Relaxed point defects in SrLu5SiAl5O18 (P21)

Each is one defect in a periodic cell, named by the atoms that it adds and removes. Nearby atoms may have rearranged, and its site needn't be the most stable one. Unless it was free, the lattice is the bulk crystal's, which may come from another functional.

One interstitial H atom (Al20HLu20O72Si4Sr4, net moment 1 μB), relaxed in r2SCAN with the lattice free:
121
Lattice="8.9536 5.2978 -0.0043 -8.9593 5.3073 0.0124 0.1355 -15.8982 12.5926" pbc="T T T"
Si -2.296 7.963 0.044
Si -2.294 2.654 0.051
O -5.024 5.42 0.649
O 3.934 5.411 0.644
O -0.716 2.662 0.845
O -0.717 7.953 0.846
O -7.025 3.877 1.037
O 1.917 3.877 1.026
O -2.735 4.126 1.014
O 6.217 4.106 0.995
Sr -0.739 5.462 1.043
Sr -0.752 0.16 1.058
Lu -5.236 2.355 1.138
Lu 3.694 2.353 1.109
O 1.706 1.142 1.329
O 1.713 6.446 1.334
O -2.96 1.605 1.361
O -2.965 6.907 1.366
Al -3.778 -0.073 2.091
Al -3.771 5.28 2.102
Al 0.716 2.639 2.161
Al -8.22 2.653 2.158
O 4.266 3.727 2.734
O -4.644 3.748 2.761
O -0.038 -1.155 2.896
O -0.055 4.161 2.901
Lu -2.108 3.012 3.046
Lu -2.105 -2.461 3.051
Lu 2.288 -0.31 3.099
O -4.881 1.058 3.139
O 4.05 1.071 3.105
Lu 2.289 4.984 3.1
O -0.326 -3.741 3.23
O -0.357 1.557 3.234
O 2.044 -2.539 3.504
O -2.492 -0.334 3.507
O 6.481 -0.104 3.48
O 2.015 2.764 3.523
H -2.558 1.187 3.57
Al 3.791 -2.639 4.203
Al -0.671 -0.05 4.235
Al 8.281 -0.014 4.226
Al 3.787 2.646 4.2
O -3.37 -2.831 4.808
O 1.116 -5.157 4.869
O 5.536 -2.709 4.875
O 1.101 0.15 4.876
Lu 0.767 -2.971 5.291
O -0.985 -1.58 5.309
O 7.939 -1.566 5.276
O -5.449 -1.067 5.26
O 3.472 -1.058 5.251
Lu 5.255 0.296 5.297
Lu -3.713 0.35 5.324
Lu 0.729 2.331 5.286
O -1.284 -4.244 5.674
O 3.231 -3.729 5.661
O -1.328 1.044 5.667
O 3.235 1.572 5.66
Al 2.318 -5.308 6.298
Al -2.179 -2.649 6.292
Al 6.767 -2.635 6.292
Al 2.312 0.009 6.304
O 1.436 -6.904 6.91
O 1.438 -1.599 6.925
O -3.102 -1.07 6.928
O -3.09 -6.359 6.957
Lu -0.613 -5.612 7.315
O -7.818 -4.214 7.306
O 1.148 -4.223 7.304
O -3.359 -3.717 7.341
O 5.593 -3.722 7.342
Lu -5.12 -2.339 7.296
Lu 3.837 -2.328 7.287
Lu -0.617 -0.321 7.308
O -0.968 -7.799 7.714
O -0.973 -2.5 7.734
O -5.449 -5.453 7.792
O 3.51 -5.468 7.778
Al 0.829 -7.967 8.361
Al -3.652 -5.291 8.399
Al 5.302 -5.307 8.386
Al 0.828 -2.665 8.37
O 2.617 -8.119 9.09
O -1.889 -5.176 9.091
O 7.065 -5.188 9.071
O 2.619 -2.814 9.092
O -8.457 -6.37 9.364
O 0.5 -6.375 9.353
Lu 2.255 -10.313 9.527
Lu -2.157 -8.261 9.489
O -3.923 -6.876 9.475
O 5.034 -6.883 9.463
Lu 2.255 -5.009 9.525
Lu -2.158 -2.955 9.503
O 0.192 -9.09 9.69
O 0.2 -3.791 9.7
O -4.165 -9.512 9.84
O 4.794 -9.511 9.834
Al -0.581 -10.602 10.429
Al -0.58 -5.298 10.44
Al -5.062 -7.982 10.484
Al 3.894 -7.984 10.479
O 3.091 -11.637 11.203
O 3.085 -6.334 11.203
O -1.568 -12.101 11.255
O -1.572 -6.804 11.256
Sr 0.879 -13.086 11.54
Lu -3.569 -10.889 11.463
Lu 5.389 -10.897 11.451
Sr 0.881 -7.786 11.539
O -1.789 -9.368 11.556
O 7.171 -9.371 11.551
O -6.096 -9.126 11.579
O 2.869 -9.129 11.574
O 0.849 -10.589 11.745
O 0.839 -5.296 11.761
O -3.807 -7.832 11.935
O 5.152 -7.827 11.933
Si -6.532 -10.589 12.541
Si 2.428 -10.588 12.533
